Relaxed point defects in BaSr3Ti4O12 (I4mm)

Each is one defect in a periodic cell, named by the atoms that it adds and removes. Nearby atoms may have rearranged, and its site needn't be the most stable one. Unless it was free, the lattice is the bulk crystal's, which may come from another functional.

One O vacancy (Ba4O47Sr12Ti16, charge +2), loosely relaxed in r2SCAN:
79
Lattice="-7.8444 7.8444 0 7.8444 7.8444 0 0 7.8444 -7.9272" pbc="T T T"
Ba 0.003 7.828 -7.904
O 1.972 9.834 -7.899
Sr -3.851 11.805 -7.88
O -5.882 13.706 -7.857
O -1.991 13.712 -7.861
O 1.959 13.686 -7.859
O 5.849 13.705 -7.867
Ba 0 15.667 -7.905
Sr 3.993 15.658 -7.884
O -1.998 17.661 -7.86
O 1.967 17.679 -7.89
Sr -0.016 19.663 -7.887
O -1.97 9.822 -7.844
Ti 1.991 9.812 -6.121
Ti -5.847 13.728 -5.955
Ti -1.921 13.733 -5.959
Ti 1.996 13.73 -5.962
Ti 5.914 13.72 -5.958
Ti -1.921 17.653 -5.964
O -0.021 5.864 -5.88
O -2 7.839 -5.876
Ti -1.914 9.809 -5.948
O -1.948 11.766 -5.896
O 5.881 11.762 -5.91
O -0.014 13.718 -5.877
O 3.899 13.733 -5.916
O -3.942 13.757 -5.904
O -1.989 15.691 -5.878
O 1.962 15.694 -5.898
Ti 2.003 17.648 -5.854
O 3.895 17.636 -5.927
O -0.013 17.661 -5.893
O 1.926 19.604 -5.911
O 3.856 9.77 -5.787
O 1.903 11.713 -5.772
O 1.934 7.895 -5.726
O 0.027 9.799 -5.743
Sr 0.007 3.932 -3.964
Sr -3.887 7.828 -3.964
Sr -3.837 15.633 -3.958
Sr 0.015 15.68 -3.968
O 1.918 5.843 -3.904
O -1.963 5.898 -3.899
Sr -0.044 7.769 -3.95
O -2.011 9.768 -3.904
Ba -3.892 11.78 -3.94
Sr -0.042 11.847 -3.944
Ba 3.962 11.787 -3.93
O -1.945 13.759 -3.895
O 1.938 13.789 -3.901
O -1.911 17.629 -3.896
O 1.93 17.626 -3.93
O 1.948 7.888 -2.098
O 0.026 9.795 -2.096
Ti -1.931 5.872 -1.991
Ti 1.989 5.888 -2.026
Ti -5.849 9.811 -2.02
Ti -1.927 9.8 -2.03
O 3.864 9.778 -2.015
Ti 5.924 9.803 -2.018
O 1.906 11.71 -2.049
Ti -1.922 13.735 -1.986
Ti 1.992 13.749 -2.017
O -0.007 1.975 -1.935
O -1.968 3.916 -1.885
O 1.931 3.91 -1.922
O -3.946 5.881 -1.893
O -0.021 5.859 -1.936
O 3.898 5.903 -1.907
O -5.874 7.848 -1.937
O -2.005 7.84 -1.928
O 5.847 7.846 -1.915
O -3.949 9.796 -1.913
O -1.949 11.759 -1.905
O -0.013 13.71 -1.929
Ti 1.99 9.817 -1.755
Sr -0.01 3.958 -0.039
Sr -3.861 7.818 -0.03
Sr -3.859 11.797 -0.044

One Sr vacancy (Ba4O48Sr11Ti16, charge -2), loosely relaxed in r2SCAN:
79
Lattice="-7.8444 7.8444 0 7.8444 7.8444 0 0 7.8444 -7.9272" pbc="T T T"
Ba 0.01 7.841 -7.907
O -1.997 9.809 -7.861
O 1.97 9.815 -7.863
Sr 0.027 11.764 -7.923
O -5.889 13.697 -7.857
O -1.996 13.719 -7.861
O 1.972 13.716 -7.861
O 5.858 13.701 -7.864
Ba 0.012 15.69 -7.907
O -1.985 17.672 -7.864
O 1.957 17.676 -7.856
O -2.022 11.764 -5.973
O 1.996 11.764 -5.97
Ti -5.837 13.734 -5.975
Ti 5.912 13.733 -5.976
Ti -1.932 17.643 -5.978
Ti 2.008 17.644 -5.974
O -0.024 5.868 -5.861
O -1.995 7.838 -5.882
O 1.951 7.837 -5.877
Ti -1.885 9.84 -5.94
O -0.013 9.778 -5.92
Ti 1.974 9.839 -5.948
O 3.903 9.77 -5.912
O -5.931 11.763 -5.874
O 5.877 11.764 -5.885
O -3.946 13.75 -5.905
Ti -1.886 13.691 -5.936
Ti 1.975 13.696 -5.949
O -0.014 13.751 -5.926
O 3.904 13.755 -5.91
O -1.995 15.69 -5.884
O 1.952 15.691 -5.875
O 3.9 17.619 -5.903
O -0.024 17.657 -5.857
Sr -3.897 7.839 -3.98
Sr 0.033 7.881 -3.984
Sr -7.819 11.765 -3.969
Sr 0.035 15.65 -3.983
Sr -3.896 15.688 -3.982
O -1.963 5.913 -3.893
O 1.926 5.903 -3.89
O -2.009 9.718 -3.913
O 1.999 9.719 -3.908
O -5.916 9.783 -3.89
O 5.877 9.77 -3.895
Ba -3.883 11.767 -3.949
Ba 3.914 11.767 -3.946
O -2.006 13.811 -3.913
O 1.998 13.81 -3.906
Ti -1.934 5.897 -1.993
Ti 2.008 5.892 -1.996
Ti -5.836 9.789 -1.995
Ti -1.886 9.843 -2.05
Ti 1.964 9.829 -2.047
Ti 5.91 9.793 -1.996
Ti -1.886 13.692 -2.047
Ti 1.966 13.695 -2.047
O -0.02 1.982 -1.935
O -1.977 3.919 -1.9
O 1.935 3.922 -1.898
O -3.942 5.903 -1.898
O -0.019 5.855 -1.931
O 3.908 5.895 -1.906
O -5.878 7.846 -1.92
O -1.998 7.848 -1.919
O 1.968 7.842 -1.919
O 5.846 7.835 -1.92
O -3.936 9.79 -1.907
O -0.009 9.781 -1.91
O 3.902 9.781 -1.9
O -2.016 11.765 -1.859
O 1.995 11.765 -1.858
O -0.009 13.746 -1.908
Sr -3.889 3.923 -0.013
Sr -3.888 7.836 -0.007
Sr 3.956 7.849 -0.009
Sr -3.896 11.765 -0.01
Sr 0.032 11.764 -0.049

One Ti vacancy (Ba4O48Sr12Ti15, charge -4), loosely relaxed in r2SCAN:
79
Lattice="-7.8444 7.8444 0 7.8444 7.8444 0 0 7.8444 -7.9272" pbc="T T T"
Ba 0.003 7.831 -7.895
O -1.987 9.826 -7.85
O 1.972 9.835 -7.906
O -5.871 13.707 -7.853
O -1.993 13.721 -7.861
O 1.983 13.701 -7.86
O 5.832 13.704 -7.852
Sr -3.913 15.697 -7.925
O -1.991 17.677 -7.858
O 2.006 17.698 -7.722
Ti -1.943 9.807 -5.951
Ti -5.837 13.723 -5.952
Ti -1.922 13.725 -5.974
Ti 2.005 13.73 -5.954
Ti 5.924 13.726 -5.972
Ti -1.933 17.654 -5.96
O -0.027 5.866 -5.869
O -1.994 7.84 -5.866
O 1.955 7.823 -5.921
O -3.921 9.78 -5.854
O -0.035 9.823 -5.921
Ti 1.982 9.799 -5.91
O -5.927 11.781 -5.854
O -1.953 11.77 -5.893
O 1.917 11.786 -5.927
O 5.863 11.765 -5.866
O -0.021 13.732 -5.896
O 3.899 13.732 -5.865
O -3.939 13.752 -5.889
O -1.983 15.692 -5.885
O 1.95 15.682 -5.853
O -3.921 17.631 -5.938
O -0.024 17.666 -5.866
Ti 1.996 17.651 -5.933
O 1.923 9.77 -4.101
Sr -3.904 7.84 -3.965
Sr -7.827 11.762 -3.955
Sr 0.02 15.693 -3.964
O -1.967 5.903 -3.891
O 1.918 5.879 -3.926
Sr 3.824 7.962 -3.854
O -5.925 9.788 -3.887
O -1.974 9.773 -3.926
Ba 3.861 11.692 -3.865
Ba -3.903 11.771 -3.941
O -1.946 13.759 -3.901
O 1.917 13.771 -3.922
O -1.921 17.619 -3.92
Sr 0.137 7.957 -3.841
Sr 0.134 11.648 -3.837
Ti -1.937 5.882 -2.01
Ti 1.987 5.91 -1.998
O 2 7.703 -1.97
Ti -5.881 9.806 -1.955
Ti -1.93 9.806 -2.008
O -0.142 9.838 -1.97
Ti 5.869 9.799 -1.998
Ti -1.936 13.725 -2.016
Ti 1.98 13.708 -1.994
O 0.015 1.98 -1.919
O -1.937 3.939 -1.904
O 1.938 3.905 -1.915
O -3.92 5.921 -1.917
O -0.022 5.855 -1.931
O 3.93 5.868 -1.916
O -2.012 7.836 -1.921
O 5.878 7.826 -1.928
O -5.873 7.864 -1.924
O -3.944 9.798 -1.906
O 4.07 9.775 -1.916
O -1.985 11.784 -1.904
O 1.932 11.913 -1.919
O -0.028 13.733 -1.932
Ba 0.101 7.932 -0.06
Sr 3.823 7.96 -0.117
Sr 0.147 11.641 -0.137
Sr 3.829 11.657 -0.13
Sr 0.028 3.911 -0.009
Sr -3.907 11.759 -0.01

One interstitial O atom (Ba4O49Sr12Ti16, charge -2), loosely relaxed in r2SCAN:
81
Lattice="-7.8444 7.8444 0 7.8444 7.8444 0 0 7.8444 -7.9272" pbc="T T T"
O -2.002 9.819 -7.86
O 5.841 13.716 -7.859
O -2.001 13.826 -7.885
O -1.999 17.553 -7.886
O 1.904 9.887 -7.849
O 1.962 13.645 -7.837
Ba 0.078 15.686 -7.786
O 1.96 17.735 -7.835
O 1.905 21.492 -7.849
Sr -4.023 15.689 -7.746
Ti -1.965 9.813 -5.972
Ti 1.965 9.839 -5.958
Ti -5.881 13.697 -5.958
Ti -1.949 13.736 -5.951
Ti 5.879 13.724 -5.972
Ti -1.949 17.646 -5.951
O -0.047 5.881 -5.867
O 1.952 7.845 -5.928
O -3.954 9.826 -5.907
O -0.047 9.808 -5.866
O 3.878 9.815 -5.936
O -1.965 11.775 -5.936
O 5.88 11.759 -5.937
O -3.966 13.719 -5.934
O -0.037 13.73 -5.861
Ti 1.97 13.7 -5.949
O 3.891 13.706 -5.906
O 1.979 15.69 -5.9
O 5.802 15.689 -5.923
O -0.037 17.648 -5.862
Ti 1.971 17.68 -5.948
O -5.972 11.769 -5.816
O 1.874 11.766 -5.817
O -2.034 15.689 -5.819
Sr 0.067 7.845 -4.183
Sr 3.832 15.692 -4.127
Sr -0.05 3.946 -3.886
O -1.996 5.958 -3.897
O 1.927 5.955 -3.908
Sr 3.917 7.847 -3.887
O -1.994 9.732 -3.897
O 1.925 9.734 -3.909
O 5.856 9.798 -3.933
Sr -0.048 11.745 -3.885
Ba -3.916 11.758 -3.911
Ba 3.929 11.769 -3.911
O -1.989 13.733 -3.932
O 1.933 13.796 -3.905
Sr -0.026 15.69 -3.891
O 1.93 17.582 -3.905
O -0.938 7.845 -2.09
O 1.911 3.921 -1.956
Ti 1.883 5.88 -1.998
Ti -1.992 6.21 -1.998
O 5.829 7.844 -1.96
Ti -1.994 9.479 -2
Ti -5.84 9.81 -1.993
Ti 1.882 9.812 -1.999
O 7.819 9.806 -1.964
Ti 5.87 9.861 -1.999
O 1.913 11.767 -1.956
Ti -1.974 13.672 -1.997
O -0.026 13.728 -1.965
Ti 2.003 13.727 -1.993
O -1.96 3.889 -1.905
O 0.023 5.68 -1.904
O 3.9 5.893 -1.901
O -5.874 7.844 -1.877
O -3.071 7.844 -1.948
O 1.972 7.844 -1.868
O 3.9 9.794 -1.901
O -3.992 10.01 -1.87
O 0.021 10.011 -1.903
O -1.96 11.799 -1.905
O 3.852 13.524 -1.873
Sr -0.039 3.935 -0.063
Sr 3.931 7.846 -0.074
Sr -3.898 11.768 -0.064
Sr -0.038 11.762 -0.064
Sr 3.947 11.769 -0.063
Ba 7.814 7.843 -0.018

One interstitial O atom (Ba4O49Sr12Ti16, charge -1, atomic moments summing to 0.9 μB), loosely relaxed in r2SCAN:
81
Lattice="-7.8444 7.8444 0 7.8444 7.8444 0 0 7.8444 -7.9272" pbc="T T T"
O -2.007 9.811 -7.867
O 1.911 9.883 -7.852
O 5.836 13.723 -7.868
O -2.006 13.808 -7.88
O -2.005 17.57 -7.879
O 1.911 21.496 -7.853
O 1.958 13.653 -7.842
Ba 0.064 15.686 -7.788
O 1.957 17.726 -7.842
Sr -4.005 15.689 -7.748
Ti -1.96 9.814 -5.98
Ti 1.965 9.833 -5.962
Ti -5.879 13.703 -5.963
Ti 1.971 13.705 -5.957
Ti 5.884 13.723 -5.98
Ti 1.972 17.676 -5.956
O -0.049 5.88 -5.869
O 1.95 7.845 -5.924
O -3.954 9.815 -5.908
O -0.049 9.808 -5.867
O 3.878 9.802 -5.923
O -1.974 11.773 -5.939
O 5.87 11.761 -5.94
O -3.967 13.732 -5.923
Ti -1.946 13.731 -5.948
O -0.038 13.723 -5.861
O 3.89 13.716 -5.907
O 1.969 15.689 -5.896
O 5.809 15.689 -5.898
Ti -1.946 17.65 -5.948
O -0.038 17.655 -5.861
O -5.965 11.768 -5.828
O 1.88 11.767 -5.828
O -2.028 15.69 -5.818
Sr 0.064 7.845 -4.168
Sr 3.835 15.691 -4.136
Sr -0.035 3.937 -3.913
O -1.992 5.925 -3.888
O 1.916 5.946 -3.906
Sr 3.911 7.846 -3.904
O 1.916 9.742 -3.906
O -1.991 9.765 -3.888
O 5.862 9.807 -3.922
Ba -3.925 11.768 -3.924
Sr -0.033 11.754 -3.912
Ba 3.92 11.763 -3.922
O -1.983 13.726 -3.922
O 1.932 13.79 -3.9
Sr -0.015 15.69 -3.919
O 1.931 17.589 -3.9
O -1.083 7.844 -2.075
O 1.906 3.923 -1.951
Ti 1.892 5.879 -2.002
Ti -1.99 6.047 -1.995
O -2.958 7.844 -1.969
O 5.832 7.844 -1.965
Ti -1.991 9.643 -1.995
Ti -5.842 9.812 -1.996
Ti 1.892 9.812 -2.002
Ti 5.872 9.848 -2.002
O 7.821 9.799 -1.962
O 1.907 11.766 -1.951
Ti -1.972 13.687 -2.001
O -0.024 13.734 -1.963
Ti 2.003 13.724 -1.995
O -1.961 3.908 -1.894
O 0.004 5.691 -1.907
O 3.892 5.901 -1.906
O -5.825 7.845 -1.875
O 1.931 7.844 -1.882
O 3.893 9.786 -1.906
O -3.978 10.01 -1.868
O 0.004 9.998 -1.907
O -1.96 11.781 -1.894
O 3.867 13.524 -1.87
Sr 3.919 7.846 -0.065
Sr -0.023 3.928 -0.042
Ba 7.829 7.843 -0.002
Sr -3.912 11.776 -0.042
Sr -0.022 11.767 -0.042
Sr 3.932 11.761 -0.041

One interstitial Ba atom (Ba5O48Sr12Ti16, charge +2), loosely relaxed in r2SCAN:
81
Lattice="-7.8444 7.8444 0 7.8444 7.8444 0 0 7.8444 -7.9272" pbc="T T T"
Sr -3.871 11.77 -7.924
Sr 0.091 11.75 -7.909
O -5.757 13.725 -7.865
O -2.075 13.72 -7.871
O 2.106 13.733 -7.889
O 5.763 13.726 -7.879
Ba -7.796 15.689 -7.917
Ba 0.043 15.69 -7.91
Sr 3.986 15.689 -7.884
O 2.105 17.643 -7.889
O 5.764 17.649 -7.878
O -5.756 17.65 -7.864
O -2.075 17.654 -7.871
Sr -3.872 19.607 -7.925
Sr 0.091 19.623 -7.909
Ti -1.829 9.876 -6.05
Ti 6.015 13.659 -6.05
O -1.714 7.842 -6.02
Ti 2.067 9.803 -5.965
O 0.038 9.944 -6.011
O -5.798 11.759 -5.975
O -2.056 11.752 -5.98
O 2.048 11.773 -5.976
O 5.785 11.779 -5.98
O -0.036 13.585 -6.006
Ti -5.778 13.728 -5.965
Ti -1.918 13.712 -5.977
Ti 1.998 13.663 -6.05
O 1.687 15.689 -5.994
Ti -1.918 17.667 -5.977
Ti 1.999 17.713 -6.049
O -0.037 17.792 -6.004
O 0.036 21.432 -6.011
O -1.939 15.687 -5.851
O 1.941 7.843 -5.835
O 3.929 9.736 -5.832
O -3.915 13.79 -5.833
O 3.881 13.933 -5.756
O 3.883 17.446 -5.758
Sr 0.313 7.844 -3.972
Sr -7.781 11.756 -3.988
Sr 0.061 11.776 -3.989
Sr -3.871 15.689 -3.961
Sr -0.334 15.69 -3.972
Sr 2.525 15.685 -3.97
O -1.66 5.715 -3.866
O 1.892 5.843 -3.91
Ba -2.785 7.843 -3.907
O 1.892 9.844 -3.909
O 5.968 9.842 -3.907
O -1.66 9.972 -3.866
Ba -3.878 11.71 -3.944
Ba 3.964 11.825 -3.943
O 1.71 13.585 -3.87
O -1.874 13.69 -3.907
O 1.713 17.788 -3.87
O -3.95 6.05 -2.063
O -3.948 9.638 -2.062
Ti 2.066 5.884 -2.004
O 3.933 5.967 -1.996
O 1.92 7.844 -2.003
O 3.932 9.724 -1.994
Ti 2.066 9.805 -2.002
Ti 5.946 9.817 -1.989
Ti -1.898 13.72 -1.99
O -1.92 15.687 -1.984
Ti -1.783 5.787 -1.899
Ti -5.842 9.876 -1.913
Ti -1.785 9.905 -1.898
Ti 2.002 13.654 -1.914
O 1.77 15.689 -1.851
O -0.037 2.099 -1.814
O -2.056 3.919 -1.822
O 2.068 3.926 -1.83
O 0.058 5.721 -1.792
O -1.716 7.84 -1.805
O 0.057 9.964 -1.79
O -2.056 11.768 -1.822
O 2.067 11.761 -1.828
O -0.037 13.588 -1.813
Sr -3.855 7.844 -0.084

One interstitial Sr atom (Ba4O48Sr13Ti16, charge +2), loosely relaxed in r2SCAN:
81
Lattice="-7.8444 7.8444 0 7.8444 7.8444 0 0 7.8444 -7.9272" pbc="T T T"
Ba -0.009 7.83 -7.893
O -1.873 9.941 -7.888
Sr -3.906 11.754 -7.916
O 1.816 13.555 -7.898
Ba 0.004 15.675 -7.897
O 1.815 17.799 -7.898
Sr -3.907 19.597 -7.919
O -1.874 21.412 -7.888
O 1.822 9.946 -7.795
O -1.869 13.562 -7.799
O -1.871 17.791 -7.796
O 1.818 21.408 -7.798
Sr -3.92 15.676 -7.614
Ti 1.902 13.639 -6.055
O 3.884 13.61 -6.137
O 1.888 15.676 -6.115
O 5.916 15.674 -6.118
Ti 1.903 17.714 -6.055
O 3.883 17.742 -6.141
O 3.898 9.826 -5.957
Ti -1.888 9.857 -6.033
O -3.948 13.679 -5.959
Ti 5.956 13.655 -6.033
Ti 1.969 9.805 -5.939
Ti -5.878 13.703 -5.94
Ti -1.931 13.702 -5.932
O -5.849 15.675 -5.91
O -2.036 15.674 -5.906
Ti -1.93 17.656 -5.932
O -5.994 11.739 -5.762
O -1.905 11.735 -5.762
O 1.851 11.769 -5.762
O 5.939 11.771 -5.762
O -0.036 5.883 -5.739
O -0.036 9.776 -5.739
O -0.012 13.728 -5.738
O -0.012 17.62 -5.737
Sr 3.895 15.679 -5.124
Sr -0.001 3.912 -3.95
Sr -0.063 7.83 -3.97
Sr 0 11.751 -3.951
Sr -3.917 15.676 -3.974
Sr 0.096 15.674 -3.966
O 1.995 5.943 -3.895
O 1.995 9.722 -3.894
O 5.8 9.725 -3.891
Ba -3.928 11.686 -3.933
Ba 3.917 11.818 -3.931
O -2.046 13.783 -3.892
O -2.187 6.133 -3.818
O -5.707 9.543 -3.827
O -2.185 9.531 -3.821
O 2.14 13.966 -3.824
Sr -3.922 7.829 -2.663
O -1.904 3.923 -2.001
O 1.844 3.904 -2.012
O -0.025 5.897 -2.05
Ti 1.978 5.868 -2.038
O -0.024 9.773 -2.047
Ti 1.979 9.787 -2.037
Ti 5.9 9.787 -2.04
O -1.904 11.746 -2
O 1.842 11.766 -2.013
Ti -1.944 13.716 -2.04
O -0.024 13.741 -2.041
O -0.024 17.619 -2.038
Ti -1.892 5.822 -1.939
O 2.008 7.835 -1.877
O 5.794 7.834 -1.887
Ti -5.925 9.836 -1.938
Ti -1.892 9.835 -1.942
Ti 1.918 13.663 -1.936
O 3.895 5.828 -1.839
O 3.896 9.841 -1.837
O -3.965 5.77 -1.633
O -5.925 7.839 -1.637
O -1.956 7.838 -1.594
O -3.963 9.895 -1.642
Sr 3.928 7.832 -0.244
Sr -0.007 3.899 -0.035
Sr -0.009 11.762 -0.034

One interstitial Ti atom (Ba4O48Sr12Ti17, charge +4), loosely relaxed in r2SCAN:
81
Lattice="-7.8444 7.8444 0 7.8444 7.8444 0 0 7.8444 -7.9272" pbc="T T T"
O -1.839 9.95 -7.906
Sr 3.907 11.79 -7.868
Ba -7.807 15.667 -7.899
Ba 0.019 15.673 -7.874
O 1.841 17.756 -7.891
Sr 3.897 19.609 -7.917
Sr 0.109 19.717 -7.888
O -1.917 21.426 -7.918
O 1.744 9.876 -7.804
O -2.047 13.535 -7.813
O -5.797 13.697 -7.828
O -1.732 17.883 -7.824
Sr -3.971 15.597 -7.475
Ti -1.943 9.8 -6.115
Ti 1.894 13.645 -6.058
O 3.899 13.63 -6.073
O 3.913 17.633 -6.07
Ti 5.945 13.669 -6.044
O 1.923 15.67 -6.045
O 5.835 15.674 -6.049
O -3.939 17.68 -6.005
Ti 1.944 17.665 -6.027
O 0.002 5.868 -5.9
Ti 1.931 9.805 -5.947
O 1.863 11.759 -5.866
Ti -5.875 13.693 -5.921
Ti -1.958 13.654 -5.947
O -0.029 13.689 -5.907
O -1.993 15.704 -5.922
Ti -1.923 17.653 -5.907
O 1.969 7.846 -5.819
O -5.928 11.746 -5.844
O 5.946 11.779 -5.783
O -3.931 13.712 -5.799
O -1.936 11.704 -5.722
O 0.013 17.642 -5.715
O -0.088 9.763 -5.645
Sr 3.825 15.512 -4.727
Sr 0.004 3.958 -3.989
Sr -0.003 7.817 -4.001
Sr 0.064 11.817 -3.985
Ba 3.927 11.803 -3.979
Sr -3.926 15.665 -3.951
Sr 0.029 15.678 -4.035
O 1.894 5.889 -3.886
O -1.955 6.059 -3.896
O 5.788 9.733 -3.898
O 2.05 9.804 -3.879
Ba -3.914 11.697 -3.914
O -1.909 13.824 -3.889
O 1.941 13.817 -3.943
O -5.685 9.634 -3.821
O -2.535 9.244 -3.489
Ti -3.692 8.212 -2.282
O -3.881 6.179 -2.07
O 0.01 9.77 -2.124
O -1.865 11.771 -2.078
Ti 1.964 13.729 -2.05
O -0.014 17.608 -2.074
O -1.955 3.947 -2.003
O 1.91 3.904 -1.954
Ti -1.897 5.808 -2.014
Ti 1.989 5.907 -2.017
Ti 2.018 9.797 -2.03
Ti 5.847 9.785 -2.043
Ti -6.018 9.886 -1.973
Ti -1.94 13.786 -2.033
O 0.056 13.815 -1.964
O -0.035 5.945 -1.948
O 3.925 5.866 -1.927
O 2.037 7.854 -1.923
O 5.818 7.859 -1.868
O 2.003 11.834 -1.934
O -5.618 7.903 -1.845
O 3.932 9.828 -1.808
Ti -1.761 9.985 -1.783
O -2.124 7.858 -1.439
O -3.927 9.786 -1.417
Sr 3.911 7.8 -0.108
Sr -0.016 3.96 -0.009
O 1.913 5.779 0

One interstitial Ti atom (Ba4O48Sr12Ti17, charge +3, atomic moments summing to 0.9 μB), loosely relaxed in r2SCAN:
81
Lattice="-7.8444 7.8444 0 7.8444 7.8444 0 0 7.8444 -7.9272" pbc="T T T"
O -1.836 9.964 -7.892
Sr 3.907 11.769 -7.874
O 1.915 13.627 -7.915
Ba -7.807 15.674 -7.908
Ba 0.015 15.68 -7.874
O 1.844 17.76 -7.892
Sr 0.069 19.674 -7.906
O -1.916 21.431 -7.912
O 1.773 9.888 -7.797
O -2.011 13.541 -7.799
O -5.827 13.687 -7.827
O -1.816 17.821 -7.827
Sr -3.95 15.631 -7.444
Ti -1.933 9.812 -6.091
O 3.91 13.63 -6.069
O 5.875 15.687 -6.078
O 3.917 17.666 -6.09
O 3.912 9.837 -5.973
Ti 1.915 13.662 -6.04
Ti 5.943 13.665 -6.03
O 1.919 15.683 -6.036
Ti 1.932 17.676 -6.028
O 0.003 5.87 -5.885
Ti 1.927 9.81 -5.941
O 1.871 11.769 -5.852
Ti -5.874 13.695 -5.927
Ti -1.948 13.656 -5.935
O -0.015 13.697 -5.882
O -1.982 15.697 -5.901
Ti -1.932 17.652 -5.93
O 1.976 7.85 -5.829
O -5.935 11.756 -5.845
O 5.955 11.778 -5.797
O -3.926 13.714 -5.817
O -0.063 9.778 -5.661
O -1.915 11.714 -5.716
O 0.009 17.651 -5.746
Sr 3.881 15.608 -4.772
Sr -0.047 7.838 -3.982
Sr -7.837 11.786 -3.986
Sr 0.056 11.815 -3.974
Ba 3.931 11.814 -3.974
Sr 0.039 15.684 -4.023
O 1.904 5.9 -3.885
O -1.979 6.048 -3.894
O -5.744 9.662 -3.852
O 5.809 9.742 -3.894
O 2.039 9.799 -3.874
Ba -3.914 11.687 -3.925
O -1.923 13.82 -3.878
O 1.966 13.824 -3.93
Sr -3.919 15.668 -3.949
O -2.429 9.309 -3.555
Ti -3.771 8.068 -2.237
O 0.006 9.792 -2.087
O -1.943 3.947 -1.99
O 1.891 3.919 -1.961
Ti -1.884 5.828 -2.001
O -0.018 5.921 -1.952
Ti 1.986 5.905 -2.018
O -3.903 6.082 -1.954
Ti 2.007 9.801 -2.024
Ti 5.867 9.786 -2.044
Ti -5.98 9.891 -1.983
O -1.865 11.766 -2.049
Ti 1.945 13.723 -2.031
Ti -1.946 13.76 -2.023
O 0.041 13.798 -1.972
O -0.008 17.613 -2.048
O 3.927 5.857 -1.916
O 2.035 7.853 -1.92
O 5.814 7.862 -1.866
Ti -1.823 9.928 -1.859
O 1.978 11.821 -1.942
O -5.687 7.881 -1.821
O 3.932 9.835 -1.814
O -2.05 7.811 -1.525
O -3.971 9.834 -1.547
Sr 3.91 7.807 -0.123
Sr 0.001 3.954 -0.013
Sr 3.902 11.775 -0.004

O in place of one Ba atom (Ba3O49Sr12Ti16, charge -2), loosely relaxed in r2SCAN:
80
Lattice="-7.8444 7.8444 0 7.8444 7.8444 0 0 7.8444 -7.9272" pbc="T T T"
O -2.013 10.027 -7.882
O -1.963 13.644 -7.855
O -5.869 13.716 -7.878
O 1.977 13.744 -7.862
Ba 0.008 15.684 -7.903
O -5.826 17.648 -7.877
O 1.976 17.624 -7.864
O -1.988 17.716 -7.867
O 6.157 15.382 -6.956
Ti 1.952 9.771 -6.022
Ti -1.878 9.923 -6.013
Ti 1.988 13.728 -5.957
Ti 5.944 13.728 -6.021
Ti -5.926 13.787 -6.016
Ti -1.937 17.687 -5.961
Ti 2.017 17.666 -5.96
O 0.012 9.973 -5.894
O -5.828 11.747 -5.945
O 2.056 11.778 -5.95
O 0.01 13.653 -5.867
O -3.936 13.795 -5.927
Ti -1.962 13.78 -5.931
O 3.98 13.861 -5.947
O -1.929 15.687 -5.93
O 3.942 17.536 -5.919
O -3.932 17.563 -5.893
O -0.009 17.705 -5.879
O 1.933 7.843 -5.799
O 5.853 11.749 -5.85
O -1.996 11.772 -5.814
O 1.917 15.68 -5.827
O 0.011 21.418 -5.817
O -1.813 7.931 -5.544
Sr -3.918 7.859 -3.954
Sr -3.881 15.697 -3.958
O -1.959 5.886 -3.904
O 1.943 5.865 -3.896
Sr 0.098 7.852 -3.918
O -1.946 9.743 -3.912
O -5.901 9.812 -3.898
O 1.913 9.822 -3.9
Sr -7.828 11.752 -3.944
Ba -3.915 11.782 -3.936
Sr 0.029 11.806 -3.945
Ba 3.945 11.752 -3.937
O 1.984 13.713 -3.906
O -1.969 13.826 -3.927
Sr 0.018 15.696 -3.935
O -1.948 17.554 -3.887
O -1.88 11.728 -2.091
O -1.901 3.912 -1.982
Ti -1.934 5.876 -2.024
O -0.005 5.906 -1.952
Ti 2.007 5.878 -2.006
O -5.782 7.837 -2.009
O 2.011 7.833 -1.973
Ti -5.889 9.771 -1.965
Ti -1.932 9.832 -2.037
Ti 1.999 9.832 -2.01
O 0.005 13.729 -2.026
Ti 1.954 13.784 -1.962
O 0.001 17.633 -1.97
O 1.894 3.911 -1.877
O -3.939 5.835 -1.887
O 3.909 5.835 -1.897
O -2.044 7.822 -1.904
O 5.772 7.827 -1.868
O -0.006 9.75 -1.937
O -3.936 9.83 -1.915
O 3.905 9.829 -1.914
Ti 5.965 9.764 -1.938
O 1.896 11.758 -1.882
Ti -1.878 13.759 -1.901
O -1.968 13.301 -0.053
Sr 0.02 3.929 -0.021
Sr -3.911 3.966 -0.02
Sr -3.921 7.85 -0.016
Sr 3.867 7.873 -0.047
Sr -3.927 11.737 -0.017
Sr 0.041 11.773 -0.002
